Relaxed surfaces of K3Ca2RuO6 (C2/m)

Miller indices refer to the conventional cell with roughly a = 5.9 Å, b = 10.1 Å, c = 6.4 Å, beta = 107.8°. A slab's termination, or an adsorbate's site, needn't be the most stable one. Unless it was free, the lattice is the bulk crystal's, which may come from another functional.

A (001) slab with Cl added as an adsorbate (8 Ca, 1 Cl, 12 K, 24 O and 4 Ru atoms, net moment 0.1 μB), relaxed in RPBE with the first 33 atoms held:
49
Lattice="5.922 0 0 0 10.2498 0 0 0 28.0038" pbc="T T F"
K 3.017 4.98 6.642
K 3.897 0.235 6.775
K 0.964 8.307 6.827
O 5.062 1.445 8.55
O 2.075 6.58 8.531
O 5.046 8.808 8.467
O 1.704 10.205 8.464
O 2.128 3.696 8.599
O 4.572 5.141 8.606
Ca 5.899 3.414 9.476
Ru 5.919 0.005 9.624
Ca 2.918 1.734 9.609
Ca 5.874 6.793 9.62
Ca 2.963 8.506 9.634
Ru 2.926 5.122 9.735
O 0.85 1.461 10.737
O 0.833 8.769 10.739
O 3.782 3.654 10.829
O 1.214 5.127 10.812
O 3.779 6.617 10.84
O 4.227 10.243 10.751
K 1.942 0.002 12.738
K 4.932 1.711 12.712
K 4.925 8.543 12.723
K 1.925 3.413 12.791
K 4.915 5.123 12.766
K 1.932 6.831 12.781
O 3.075 1.471 14.675
O 3.078 8.758 14.664
O 5.643 10.248 14.692
O 0.085 3.664 14.767
O 2.63 5.132 14.753
O 0.102 6.605 14.765
Ru 3.934 10.248 15.785
Ca 3.929 3.394 15.908
Ru 0.938 5.127 15.894
Ca 3.909 6.86 15.907
Ca 0.974 8.56 15.886
Ca 0.954 1.709 16.023
O 4.713 1.397 16.907
O 1.795 3.698 16.943
O 4.778 8.816 16.916
O 2.284 10.228 16.862
O 5.194 5.16 17.011
O 1.779 6.543 16.981
K 2.996 4.931 18.864
K 0.121 7.156 18.988
K 3.721 10.169 18.984
Cl 3.219 7.472 20.563

A (001) slab (8 Ca, 12 K, 24 O and 4 Ru atoms, net moment 0.2 μB), relaxed in RPBE with the first 33 atoms held:
48
Lattice="5.922 0 0 0 10.2498 0 0 0 28.0038" pbc="T T F"
K 3.017 4.98 6.642
K 3.897 0.235 6.775
K 0.964 8.307 6.827
O 5.062 1.445 8.55
O 2.075 6.58 8.531
O 5.046 8.808 8.467
O 1.704 10.205 8.464
O 2.128 3.696 8.599
O 4.572 5.141 8.606
Ca 5.899 3.414 9.476
Ru 5.919 0.005 9.624
Ca 2.918 1.734 9.609
Ca 5.874 6.793 9.62
Ca 2.963 8.506 9.634
Ru 2.926 5.122 9.735
O 0.85 1.461 10.737
O 0.833 8.769 10.739
O 3.782 3.654 10.829
O 1.214 5.127 10.812
O 3.779 6.617 10.84
O 4.227 10.243 10.751
K 1.942 0.002 12.738
K 4.932 1.711 12.712
K 4.925 8.543 12.723
K 1.925 3.413 12.791
K 4.915 5.123 12.766
K 1.932 6.831 12.781
O 3.075 1.471 14.675
O 3.078 8.758 14.664
O 5.643 10.248 14.692
O 0.085 3.664 14.767
O 2.63 5.132 14.753
O 0.102 6.605 14.765
Ru 3.93 0.001 15.768
Ca 3.938 3.39 15.891
Ru 0.939 5.12 15.88
Ca 3.894 6.866 15.865
Ca 0.983 8.581 15.881
Ca 0.956 1.707 16.028
O 4.726 1.427 16.904
O 2.281 10.232 16.896
O 1.796 3.678 16.952
O 5.156 5.173 17.038
O 1.812 6.567 17.034
O 4.781 8.791 16.971
K 2.982 4.887 18.718
K 5.889 7.064 18.672
K 3.832 0.138 18.86
